Relaxed crystal structures

Sc17OsMo3O36 (P1), relaxed in r2SCAN:
{"group": "P1", "cell": {"a": 9.185, "b": 8.676, "c": 9.342, "alpha": 90.7, "beta": 120.26, "gamma": 89.94}, "sites": [["Os", "1a", 0.7797, 0.3683, 0.0206], ["Sc", "1a", 0.2127, 0.6409, 0.968], ["Sc", "1a", 0.964, 0.3546, 0.7439], ["Sc", "1a", 0.0408, 0.6466, 0.2597], ["Sc", "1a", 0.2572, 0.3586, 0.2131], ["Sc", "1a", 0.7454, 0.6496, 0.781], ["Sc", "1a", 0.4492, 0.6971, 0.365], ["Sc", "1a", 0.8842, 0.9645, 0.3074], ["Sc", "1a", 0.6279, 0.691, 0.0802], ["Sc", "1a", 0.7024, 0.9805, 0.5881], ["Sc", "1a", 0.9121, 0.69, 0.5512], ["Sc", "1a", 0.4188, 0.975, 0.1165], ["Sc", "1a", 0.1196, 0.0257, 0.7041], ["Sc", "1a", 0.5438, 0.3072, 0.6244], ["Sc", "1a", 0.2935, 0.0249, 0.4134], ["Sc", "1a", 0.3684, 0.3071, 0.9203], ["Sc", "1a", 0.5892, 0.0256, 0.8824], ["Sc", "1a", 0.0775, 0.3037, 0.4519], ["Mo", "1a", 0.0008, 0.0051, 0.0008], ["Mo", "1a", 0.6697, 0.3275, 0.3374], ["Mo", "1a", 0.3336, 0.6643, 0.6678], ["O", "1a", 0.5086, 0.457, 0.3552], ["O", "1a", 0.4982, 0.5457, 0.644], ["O", "1a", 0.6653, 0.4335, 0.1471], ["O", "1a", 0.365, 0.5503, 0.8578], ["O", "1a", 0.8642, 0.4501, 0.5024], ["O", "1a", 0.1543, 0.5406, 0.5074], ["O", "1a", 0.8034, 0.6001, 0.0206], ["O", "1a", 0.1897, 0.3964, 0.9723], ["O", "1a", 0.9706, 0.6097, 0.7836], ["O", "1a", 0.0088, 0.3953, 0.2101], ["O", "1a", 0.2145, 0.6027, 0.1918], ["O", "1a", 0.7903, 0.3913, 0.8162], ["O", "1a", 0.1731, 0.784, 0.689], ["O", "1a", 0.1649, 0.8832, 0.9749], ["O", "1a", 0.3048, 0.7825, 0.4794], ["O", "1a", 0.0207, 0.8817, 0.1909], ["O", "1a", 0.5213, 0.7857, 0.8248], ["O", "1a", 0.8014, 0.891, 0.8432], ["O", "1a", 0.4729, 0.9416, 0.3562], ["O", "1a", 0.8552, 0.7195, 0.3097], ["O", "1a", 0.644, 0.9342, 0.1131], ["O", "1a", 0.6883, 0.7313, 0.5537], ["O", "1a", 0.8837, 0.9338, 0.5289], ["O", "1a", 0.4514, 0.7247, 0.1432], ["O", "1a", 0.829, 0.1446, 0.0221], ["O", "1a", 0.8268, 0.1982, 0.3276], ["O", "1a", 0.9752, 0.1164, 0.8074], ["O", "1a", 0.6947, 0.2188, 0.5325], ["O", "1a", 0.1782, 0.1234, 0.1622], ["O", "1a", 0.4652, 0.2168, 0.1692], ["O", "1a", 0.1464, 0.2721, 0.6933], ["O", "1a", 0.518, 0.0639, 0.6403], ["O", "1a", 0.3024, 0.2757, 0.4421], ["O", "1a", 0.3655, 0.0639, 0.885], ["O", "1a", 0.5513, 0.2868, 0.8533], ["O", "1a", 0.1181, 0.0599, 0.4793]]}

Sc17NbMo3O36 (P1), relaxed in r2SCAN:
{"group": "P1", "cell": {"a": 9.249, "b": 8.684, "c": 9.246, "alpha": 90.16, "beta": 120.12, "gamma": 90.02}, "sites": [["Nb", "1a", 0.7846, 0.3609, 0.0396], ["Sc", "1a", 0.2137, 0.6403, 0.9651], ["Sc", "1a", 0.9617, 0.3577, 0.7474], ["Sc", "1a", 0.0437, 0.6499, 0.2586], ["Sc", "1a", 0.2593, 0.3572, 0.2181], ["Sc", "1a", 0.7501, 0.6503, 0.7859], ["Sc", "1a", 0.4508, 0.6924, 0.3662], ["Sc", "1a", 0.8835, 0.9769, 0.3047], ["Sc", "1a", 0.6367, 0.698, 0.0873], ["Sc", "1a", 0.7008, 0.9765, 0.5893], ["Sc", "1a", 0.9129, 0.6958, 0.5501], ["Sc", "1a", 0.4146, 0.9751, 0.1178], ["Sc", "1a", 0.1188, 0.0244, 0.7051], ["Sc", "1a", 0.5451, 0.3111, 0.6253], ["Sc", "1a", 0.2971, 0.0264, 0.4142], ["Sc", "1a", 0.3628, 0.3057, 0.9146], ["Sc", "1a", 0.5905, 0.026, 0.8834], ["Sc", "1a", 0.0805, 0.3044, 0.4514], ["Mo", "1a", 0.0059, 0.003, 0.0015], ["Mo", "1a", 0.6694, 0.3315, 0.34], ["Mo", "1a", 0.3325, 0.6652, 0.6677], ["O", "1a", 0.5028, 0.4509, 0.3713], ["O", "1a", 0.4995, 0.5486, 0.6516], ["O", "1a", 0.6514, 0.4511, 0.1339], ["O", "1a", 0.3501, 0.5434, 0.8457], ["O", "1a", 0.8561, 0.4546, 0.491], ["O", "1a", 0.1521, 0.5429, 0.5019], ["O", "1a", 0.8126, 0.6027, 0.0287], ["O", "1a", 0.1894, 0.3931, 0.9738], ["O", "1a", 0.9707, 0.6041, 0.7824], ["O", "1a", 0.018, 0.3915, 0.2076], ["O", "1a", 0.2152, 0.6053, 0.19], ["O", "1a", 0.7872, 0.3935, 0.8267], ["O", "1a", 0.17, 0.7847, 0.6874], ["O", "1a", 0.1653, 0.8807, 0.9697], ["O", "1a", 0.304, 0.7826, 0.4764], ["O", "1a", 0.0238, 0.8889, 0.1891], ["O", "1a", 0.5142, 0.7869, 0.8285], ["O", "1a", 0.7971, 0.8867, 0.8385], ["O", "1a", 0.4778, 0.9387, 0.3604], ["O", "1a", 0.8616, 0.7287, 0.3111], ["O", "1a", 0.6435, 0.9407, 0.1173], ["O", "1a", 0.691, 0.7282, 0.5521], ["O", "1a", 0.8822, 0.9407, 0.5279], ["O", "1a", 0.4514, 0.7246, 0.1408], ["O", "1a", 0.8359, 0.1373, 0.0231], ["O", "1a", 0.8318, 0.2184, 0.2962], ["O", "1a", 0.9735, 0.1186, 0.8135], ["O", "1a", 0.7021, 0.2208, 0.5364], ["O", "1a", 0.2028, 0.1177, 0.1674], ["O", "1a", 0.4816, 0.2229, 0.1727], ["O", "1a", 0.1363, 0.2721, 0.6909], ["O", "1a", 0.5208, 0.0673, 0.64], ["O", "1a", 0.3037, 0.2744, 0.4495], ["O", "1a", 0.361, 0.0645, 0.8842], ["O", "1a", 0.5553, 0.2775, 0.8648], ["O", "1a", 0.1183, 0.0604, 0.4796]]}

Sc17IrMo3O36 (P1), relaxed in r2SCAN:
{"group": "P1", "cell": {"a": 9.221, "b": 8.687, "c": 9.308, "alpha": 90.33, "beta": 120.44, "gamma": 90.02}, "sites": [["Ir", "1a", 0.7845, 0.3638, 0.0234], ["Sc", "1a", 0.2156, 0.6377, 0.9648], ["Sc", "1a", 0.9651, 0.3578, 0.7445], ["Sc", "1a", 0.0393, 0.644, 0.2589], ["Sc", "1a", 0.2531, 0.3643, 0.2158], ["Sc", "1a", 0.7481, 0.6447, 0.7828], ["Sc", "1a", 0.4494, 0.6911, 0.3645], ["Sc", "1a", 0.8832, 0.9699, 0.3073], ["Sc", "1a", 0.6302, 0.6876, 0.0798], ["Sc", "1a", 0.6988, 0.9774, 0.5849], ["Sc", "1a", 0.9136, 0.6926, 0.5508], ["Sc", "1a", 0.425, 0.9721, 0.1185], ["Sc", "1a", 0.1197, 0.0276, 0.701], ["Sc", "1a", 0.5438, 0.3103, 0.6193], ["Sc", "1a", 0.2964, 0.0265, 0.4146], ["Sc", "1a", 0.3718, 0.3091, 0.9187], ["Sc", "1a", 0.5867, 0.0299, 0.8813], ["Sc", "1a", 0.0771, 0.3037, 0.4485], ["Mo", "1a", 0.0032, 0.0025, 0.0011], ["Mo", "1a", 0.67, 0.3265, 0.3359], ["Mo", "1a", 0.3341, 0.6667, 0.6675], ["O", "1a", 0.4999, 0.4521, 0.3658], ["O", "1a", 0.4967, 0.5476, 0.6471], ["O", "1a", 0.6601, 0.4386, 0.1446], ["O", "1a", 0.3657, 0.5497, 0.8582], ["O", "1a", 0.855, 0.4527, 0.4959], ["O", "1a", 0.1513, 0.5429, 0.5096], ["O", "1a", 0.8066, 0.6025, 0.0231], ["O", "1a", 0.1939, 0.3962, 0.9739], ["O", "1a", 0.9729, 0.6071, 0.7827], ["O", "1a", 0.0173, 0.402, 0.2137], ["O", "1a", 0.2124, 0.6086, 0.1877], ["O", "1a", 0.7886, 0.3925, 0.8121], ["O", "1a", 0.1744, 0.7848, 0.6958], ["O", "1a", 0.1602, 0.8824, 0.9801], ["O", "1a", 0.3013, 0.7824, 0.4767], ["O", "1a", 0.0185, 0.8855, 0.1825], ["O", "1a", 0.5192, 0.7886, 0.8242], ["O", "1a", 0.8078, 0.8868, 0.8421], ["O", "1a", 0.4719, 0.9409, 0.355], ["O", "1a", 0.8579, 0.7239, 0.3099], ["O", "1a", 0.644, 0.9357, 0.1134], ["O", "1a", 0.6891, 0.7298, 0.5529], ["O", "1a", 0.8844, 0.9359, 0.5306], ["O", "1a", 0.4519, 0.7253, 0.1419], ["O", "1a", 0.831, 0.1363, 0.0179], ["O", "1a", 0.8359, 0.2013, 0.3233], ["O", "1a", 0.9787, 0.1197, 0.8173], ["O", "1a", 0.6976, 0.2155, 0.5325], ["O", "1a", 0.1777, 0.1265, 0.1593], ["O", "1a", 0.4768, 0.2159, 0.1734], ["O", "1a", 0.1433, 0.2723, 0.6918], ["O", "1a", 0.5192, 0.062, 0.6384], ["O", "1a", 0.3003, 0.2722, 0.4439], ["O", "1a", 0.3626, 0.0639, 0.8864], ["O", "1a", 0.5493, 0.2819, 0.8491], ["O", "1a", 0.1206, 0.0555, 0.4804]]}

Sc17OsMo3O36 (P1), relaxed in r2SCANh:
{"group": "P1", "cell": {"a": 9.175, "b": 8.653, "c": 9.342, "alpha": 90.76, "beta": 120.4, "gamma": 89.99}, "sites": [["Os", "1a", 0.7794, 0.3672, 0.02], ["Sc", "1a", 0.2125, 0.6405, 0.9686], ["Sc", "1a", 0.9642, 0.3538, 0.7426], ["Sc", "1a", 0.0421, 0.648, 0.2599], ["Sc", "1a", 0.2606, 0.3579, 0.2132], ["Sc", "1a", 0.7457, 0.652, 0.7818], ["Sc", "1a", 0.4499, 0.6971, 0.3652], ["Sc", "1a", 0.8845, 0.9648, 0.3066], ["Sc", "1a", 0.6279, 0.6896, 0.0805], ["Sc", "1a", 0.7039, 0.9826, 0.5888], ["Sc", "1a", 0.9108, 0.6904, 0.5505], ["Sc", "1a", 0.4209, 0.9751, 0.117], ["Sc", "1a", 0.1207, 0.026, 0.7035], ["Sc", "1a", 0.5436, 0.3084, 0.6234], ["Sc", "1a", 0.2934, 0.0242, 0.4133], ["Sc", "1a", 0.3704, 0.3081, 0.9222], ["Sc", "1a", 0.5892, 0.0248, 0.8817], ["Sc", "1a", 0.0779, 0.3042, 0.4525], ["Mo", "1a", 0.0033, 0.0045, 0.0001], ["Mo", "1a", 0.671, 0.3268, 0.339], ["Mo", "1a", 0.3338, 0.6642, 0.6678], ["O", "1a", 0.51, 0.4569, 0.3574], ["O", "1a", 0.5005, 0.5464, 0.6462], ["O", "1a", 0.6604, 0.4319, 0.1406], ["O", "1a", 0.3636, 0.5513, 0.8559], ["O", "1a", 0.8678, 0.4503, 0.5024], ["O", "1a", 0.1578, 0.54, 0.5067], ["O", "1a", 0.8024, 0.5989, 0.0199], ["O", "1a", 0.1905, 0.3968, 0.9719], ["O", "1a", 0.97, 0.6099, 0.7833], ["O", "1a", 0.0058, 0.3956, 0.2087], ["O", "1a", 0.2149, 0.6018, 0.1919], ["O", "1a", 0.7944, 0.3894, 0.8213], ["O", "1a", 0.1734, 0.784, 0.6866], ["O", "1a", 0.1666, 0.8832, 0.9745], ["O", "1a", 0.3057, 0.7819, 0.4794], ["O", "1a", 0.0215, 0.8821, 0.1913], ["O", "1a", 0.5217, 0.7853, 0.8243], ["O", "1a", 0.8012, 0.8928, 0.8441], ["O", "1a", 0.473, 0.9424, 0.3558], ["O", "1a", 0.8562, 0.719, 0.3097], ["O", "1a", 0.644, 0.9332, 0.1128], ["O", "1a", 0.6887, 0.7328, 0.5547], ["O", "1a", 0.8837, 0.9343, 0.5281], ["O", "1a", 0.4519, 0.7238, 0.1436], ["O", "1a", 0.8257, 0.1447, 0.0238], ["O", "1a", 0.8273, 0.1993, 0.3276], ["O", "1a", 0.9758, 0.1154, 0.8065], ["O", "1a", 0.6985, 0.2216, 0.5368], ["O", "1a", 0.1761, 0.1241, 0.1615], ["O", "1a", 0.463, 0.2177, 0.1696], ["O", "1a", 0.1473, 0.2721, 0.6936], ["O", "1a", 0.5187, 0.0648, 0.6401], ["O", "1a", 0.3026, 0.2758, 0.4411], ["O", "1a", 0.3668, 0.0647, 0.8858], ["O", "1a", 0.5515, 0.2884, 0.8524], ["O", "1a", 0.1186, 0.0604, 0.4792]]}

Sc17Mo3ReO36 (P1), relaxed in r2SCAN:
{"group": "P1", "cell": {"a": 9.269, "b": 8.669, "c": 9.212, "alpha": 89.97, "beta": 120.1, "gamma": 89.99}, "sites": [["Re", "1a", 0.7866, 0.3518, 0.0468], ["Sc", "1a", 0.2147, 0.6391, 0.9646], ["Sc", "1a", 0.9612, 0.3558, 0.7477], ["Sc", "1a", 0.0408, 0.6446, 0.2551], ["Sc", "1a", 0.2572, 0.357, 0.2172], ["Sc", "1a", 0.7512, 0.6469, 0.788], ["Sc", "1a", 0.4515, 0.6927, 0.368], ["Sc", "1a", 0.8834, 0.9762, 0.3018], ["Sc", "1a", 0.6362, 0.6969, 0.0869], ["Sc", "1a", 0.7023, 0.9765, 0.5899], ["Sc", "1a", 0.9132, 0.6953, 0.55], ["Sc", "1a", 0.4149, 0.9745, 0.1183], ["Sc", "1a", 0.1187, 0.0242, 0.7034], ["Sc", "1a", 0.5483, 0.3104, 0.6287], ["Sc", "1a", 0.2995, 0.0278, 0.4156], ["Sc", "1a", 0.3635, 0.3045, 0.9141], ["Sc", "1a", 0.5889, 0.0253, 0.8833], ["Sc", "1a", 0.0816, 0.306, 0.4494], ["Mo", "1a", 0.0071, 0.0006, 0.0013], ["Mo", "1a", 0.6673, 0.3353, 0.3365], ["Mo", "1a", 0.3334, 0.6652, 0.6671], ["O", "1a", 0.5033, 0.4514, 0.3677], ["O", "1a", 0.5006, 0.5488, 0.649], ["O", "1a", 0.6486, 0.4502, 0.1332], ["O", "1a", 0.3512, 0.5424, 0.8454], ["O", "1a", 0.8582, 0.4522, 0.4901], ["O", "1a", 0.1538, 0.5429, 0.5012], ["O", "1a", 0.8102, 0.5946, 0.031], ["O", "1a", 0.1915, 0.392, 0.9743], ["O", "1a", 0.9709, 0.6019, 0.783], ["O", "1a", 0.0236, 0.3925, 0.2069], ["O", "1a", 0.2169, 0.6071, 0.1908], ["O", "1a", 0.7915, 0.3885, 0.8345], ["O", "1a", 0.1702, 0.7836, 0.6876], ["O", "1a", 0.1655, 0.8795, 0.9697], ["O", "1a", 0.3062, 0.7854, 0.4789], ["O", "1a", 0.0219, 0.8864, 0.1865], ["O", "1a", 0.5154, 0.7855, 0.8298], ["O", "1a", 0.7985, 0.8835, 0.8393], ["O", "1a", 0.4793, 0.938, 0.3618], ["O", "1a", 0.8621, 0.7285, 0.3105], ["O", "1a", 0.6439, 0.9406, 0.1178], ["O", "1a", 0.6928, 0.7268, 0.5525], ["O", "1a", 0.8819, 0.9418, 0.5256], ["O", "1a", 0.4519, 0.7239, 0.1408], ["O", "1a", 0.835, 0.1367, 0.021], ["O", "1a", 0.8303, 0.2273, 0.2786], ["O", "1a", 0.9736, 0.1165, 0.8125], ["O", "1a", 0.7035, 0.2225, 0.5374], ["O", "1a", 0.2047, 0.1159, 0.1673], ["O", "1a", 0.4859, 0.2177, 0.1742], ["O", "1a", 0.1362, 0.2713, 0.6903], ["O", "1a", 0.5222, 0.0667, 0.6408], ["O", "1a", 0.3062, 0.2748, 0.4515], ["O", "1a", 0.3606, 0.0628, 0.8824], ["O", "1a", 0.5563, 0.2773, 0.8661], ["O", "1a", 0.1159, 0.0618, 0.4758]]}

Sc17WMo3O36 (P1), relaxed in r2SCAN:
{"group": "P1", "cell": {"a": 9.2, "b": 8.672, "c": 9.359, "alpha": 90.76, "beta": 120.4, "gamma": 90.12}, "sites": [["W", "1a", 0.7843, 0.367, 0.0242], ["Sc", "1a", 0.2132, 0.6399, 0.9635], ["Sc", "1a", 0.9636, 0.3565, 0.7453], ["Sc", "1a", 0.0514, 0.658, 0.2683], ["Sc", "1a", 0.2636, 0.3606, 0.2169], ["Sc", "1a", 0.7405, 0.6581, 0.7831], ["Sc", "1a", 0.4481, 0.6939, 0.3639], ["Sc", "1a", 0.8852, 0.9674, 0.3117], ["Sc", "1a", 0.6263, 0.6923, 0.0763], ["Sc", "1a", 0.7013, 0.98, 0.5892], ["Sc", "1a", 0.9113, 0.6932, 0.5503], ["Sc", "1a", 0.4213, 0.9739, 0.1183], ["Sc", "1a", 0.1211, 0.0243, 0.7068], ["Sc", "1a", 0.5369, 0.3114, 0.619], ["Sc", "1a", 0.2914, 0.0194, 0.4123], ["Sc", "1a", 0.3653, 0.3135, 0.9161], ["Sc", "1a", 0.5875, 0.0227, 0.8817], ["Sc", "1a", 0.0799, 0.3035, 0.4538], ["Mo", "1a", 0.0084, 0.0059, 0.0011], ["Mo", "1a", 0.6725, 0.3232, 0.3446], ["Mo", "1a", 0.3314, 0.6637, 0.6676], ["O", "1a", 0.503, 0.4535, 0.3718], ["O", "1a", 0.5002, 0.5462, 0.6523], ["O", "1a", 0.6676, 0.4337, 0.1328], ["O", "1a", 0.3698, 0.5518, 0.8712], ["O", "1a", 0.8535, 0.4545, 0.4909], ["O", "1a", 0.144, 0.5405, 0.496], ["O", "1a", 0.8128, 0.597, 0.0242], ["O", "1a", 0.1872, 0.3929, 0.9718], ["O", "1a", 0.9669, 0.6049, 0.7808], ["O", "1a", 0.0046, 0.3829, 0.2021], ["O", "1a", 0.2107, 0.6001, 0.1862], ["O", "1a", 0.7867, 0.3953, 0.8242], ["O", "1a", 0.1708, 0.7801, 0.6935], ["O", "1a", 0.1668, 0.8827, 0.9725], ["O", "1a", 0.2977, 0.7775, 0.4649], ["O", "1a", 0.0233, 0.8913, 0.1942], ["O", "1a", 0.5346, 0.7845, 0.834], ["O", "1a", 0.8052, 0.8953, 0.8445], ["O", "1a", 0.4759, 0.9461, 0.3569], ["O", "1a", 0.8557, 0.7229, 0.3089], ["O", "1a", 0.6448, 0.9394, 0.1152], ["O", "1a", 0.6868, 0.7338, 0.5557], ["O", "1a", 0.8837, 0.9349, 0.5317], ["O", "1a", 0.4532, 0.7274, 0.1454], ["O", "1a", 0.833, 0.1518, 0.0219], ["O", "1a", 0.8359, 0.2004, 0.3266], ["O", "1a", 0.9757, 0.1203, 0.8083], ["O", "1a", 0.6981, 0.2219, 0.5373], ["O", "1a", 0.1886, 0.1231, 0.1618], ["O", "1a", 0.4743, 0.2284, 0.1718], ["O", "1a", 0.1418, 0.2764, 0.6922], ["O", "1a", 0.5184, 0.0658, 0.6405], ["O", "1a", 0.2986, 0.2728, 0.4415], ["O", "1a", 0.3654, 0.0669, 0.8873], ["O", "1a", 0.5562, 0.2842, 0.86], ["O", "1a", 0.1233, 0.0565, 0.4874]]}

Sc17TiMo3O36 (P1), relaxed in r2SCAN:
{"group": "P1", "cell": {"a": 9.158, "b": 8.692, "c": 9.261, "alpha": 90.63, "beta": 119.77, "gamma": 89.77}, "sites": [["Ti", "1a", 0.783, 0.3706, 0.0258], ["Sc", "1a", 0.2128, 0.6377, 0.9661], ["Sc", "1a", 0.9613, 0.3587, 0.7433], ["Sc", "1a", 0.0332, 0.638, 0.2506], ["Sc", "1a", 0.2614, 0.357, 0.2146], ["Sc", "1a", 0.7432, 0.6492, 0.782], ["Sc", "1a", 0.4495, 0.6974, 0.3645], ["Sc", "1a", 0.8834, 0.9677, 0.3054], ["Sc", "1a", 0.6307, 0.6895, 0.0816], ["Sc", "1a", 0.7008, 0.9801, 0.5848], ["Sc", "1a", 0.914, 0.6914, 0.5511], ["Sc", "1a", 0.4186, 0.9769, 0.1159], ["Sc", "1a", 0.1205, 0.0291, 0.7009], ["Sc", "1a", 0.5493, 0.3065, 0.635], ["Sc", "1a", 0.3007, 0.03, 0.418], ["Sc", "1a", 0.373, 0.307, 0.9225], ["Sc", "1a", 0.5934, 0.0252, 0.8856], ["Sc", "1a", 0.0768, 0.3071, 0.4504], ["Mo", "1a", 0.0013, 0.0044, 0.0025], ["Mo", "1a", 0.6708, 0.3321, 0.3358], ["Mo", "1a", 0.3327, 0.6663, 0.6649], ["O", "1a", 0.5101, 0.4597, 0.3529], ["O", "1a", 0.4971, 0.5456, 0.6412], ["O", "1a", 0.6498, 0.443, 0.1299], ["O", "1a", 0.3562, 0.5475, 0.8484], ["O", "1a", 0.8696, 0.4517, 0.4993], ["O", "1a", 0.1541, 0.5439, 0.5018], ["O", "1a", 0.8093, 0.6024, 0.0237], ["O", "1a", 0.1892, 0.3964, 0.9722], ["O", "1a", 0.9703, 0.608, 0.7829], ["O", "1a", 0.0068, 0.3888, 0.2065], ["O", "1a", 0.216, 0.6019, 0.1933], ["O", "1a", 0.7871, 0.3969, 0.8228], ["O", "1a", 0.1734, 0.7864, 0.6902], ["O", "1a", 0.1589, 0.8809, 0.9762], ["O", "1a", 0.3088, 0.7881, 0.4817], ["O", "1a", 0.0175, 0.8796, 0.1798], ["O", "1a", 0.5243, 0.7825, 0.8265], ["O", "1a", 0.8051, 0.8894, 0.8405], ["O", "1a", 0.4763, 0.9428, 0.3571], ["O", "1a", 0.8567, 0.724, 0.3095], ["O", "1a", 0.6446, 0.9374, 0.1149], ["O", "1a", 0.6893, 0.7313, 0.5516], ["O", "1a", 0.8854, 0.9384, 0.5292], ["O", "1a", 0.4478, 0.7275, 0.1388], ["O", "1a", 0.8425, 0.136, 0.0247], ["O", "1a", 0.8249, 0.2043, 0.3152], ["O", "1a", 0.9796, 0.1196, 0.8184], ["O", "1a", 0.7019, 0.2238, 0.5389], ["O", "1a", 0.1831, 0.121, 0.163], ["O", "1a", 0.465, 0.218, 0.1683], ["O", "1a", 0.1445, 0.2713, 0.6925], ["O", "1a", 0.5209, 0.0632, 0.6418], ["O", "1a", 0.3075, 0.2767, 0.4464], ["O", "1a", 0.363, 0.061, 0.8837], ["O", "1a", 0.5612, 0.2736, 0.8654], ["O", "1a", 0.1163, 0.0613, 0.4743]]}

Sc17RuMo3O36 (P1), relaxed in r2SCAN:
{"group": "P1", "cell": {"a": 9.263, "b": 8.707, "c": 9.3, "alpha": 90.11, "beta": 120.57, "gamma": 90.34}, "sites": [["Ru", "1a", 0.8011, 0.3496, 0.0203], ["Sc", "1a", 0.2191, 0.6384, 0.9679], ["Sc", "1a", 0.9719, 0.3599, 0.7482], ["Sc", "1a", 0.0314, 0.637, 0.2485], ["Sc", "1a", 0.26, 0.3577, 0.2176], ["Sc", "1a", 0.7499, 0.6391, 0.7801], ["Sc", "1a", 0.4499, 0.692, 0.3663], ["Sc", "1a", 0.8841, 0.9676, 0.3029], ["Sc", "1a", 0.627, 0.6915, 0.0772], ["Sc", "1a", 0.7004, 0.9761, 0.5839], ["Sc", "1a", 0.9156, 0.6947, 0.5497], ["Sc", "1a", 0.4219, 0.9745, 0.1184], ["Sc", "1a", 0.1197, 0.0282, 0.7022], ["Sc", "1a", 0.5483, 0.3125, 0.6147], ["Sc", "1a", 0.2994, 0.0262, 0.417], ["Sc", "1a", 0.3758, 0.3113, 0.9219], ["Sc", "1a", 0.5864, 0.0298, 0.8827], ["Sc", "1a", 0.083, 0.3033, 0.4502], ["Mo", "1a", 0.0047, -0.0041, 0.0004], ["Mo", "1a", 0.6706, 0.3324, 0.3336], ["Mo", "1a", 0.3333, 0.6684, 0.6645], ["O", "1a", 0.5052, 0.4456, 0.3777], ["O", "1a", 0.4919, 0.5484, 0.6453], ["O", "1a", 0.6234, 0.4629, 0.1631], ["O", "1a", 0.3619, 0.5518, 0.8548], ["O", "1a", 0.8548, 0.4529, 0.4956], ["O", "1a", 0.1485, 0.5445, 0.5027], ["O", "1a", 0.8004, 0.5929, 0.0217], ["O", "1a", 0.1976, 0.3951, 0.9755], ["O", "1a", 0.9797, 0.6101, 0.7835], ["O", "1a", 0.0215, 0.3898, 0.2093], ["O", "1a", 0.2158, 0.6027, 0.1914], ["O", "1a", 0.779, 0.4033, 0.7798], ["O", "1a", 0.1733, 0.7883, 0.6872], ["O", "1a", 0.1641, 0.8829, 0.9727], ["O", "1a", 0.3084, 0.7865, 0.4802], ["O", "1a", 0.0241, 0.8755, 0.1822], ["O", "1a", 0.5187, 0.7907, 0.8251], ["O", "1a", 0.814, 0.8808, 0.8409], ["O", "1a", 0.473, 0.9395, 0.3574], ["O", "1a", 0.8587, 0.7251, 0.3069], ["O", "1a", 0.6437, 0.9381, 0.1144], ["O", "1a", 0.691, 0.7281, 0.551], ["O", "1a", 0.8837, 0.9376, 0.5263], ["O", "1a", 0.4513, 0.7298, 0.1435], ["O", "1a", 0.8423, 0.123, 0.0219], ["O", "1a", 0.8247, 0.209, 0.3136], ["O", "1a", 0.9784, 0.1197, 0.815], ["O", "1a", 0.6907, 0.2092, 0.5175], ["O", "1a", 0.1832, 0.1197, 0.1612], ["O", "1a", 0.4758, 0.2144, 0.1732], ["O", "1a", 0.147, 0.2732, 0.691], ["O", "1a", 0.5252, 0.0654, 0.6422], ["O", "1a", 0.302, 0.271, 0.4462], ["O", "1a", 0.3645, 0.0669, 0.8844], ["O", "1a", 0.5657, 0.2842, 0.8659], ["O", "1a", 0.1161, 0.059, 0.4741]]}
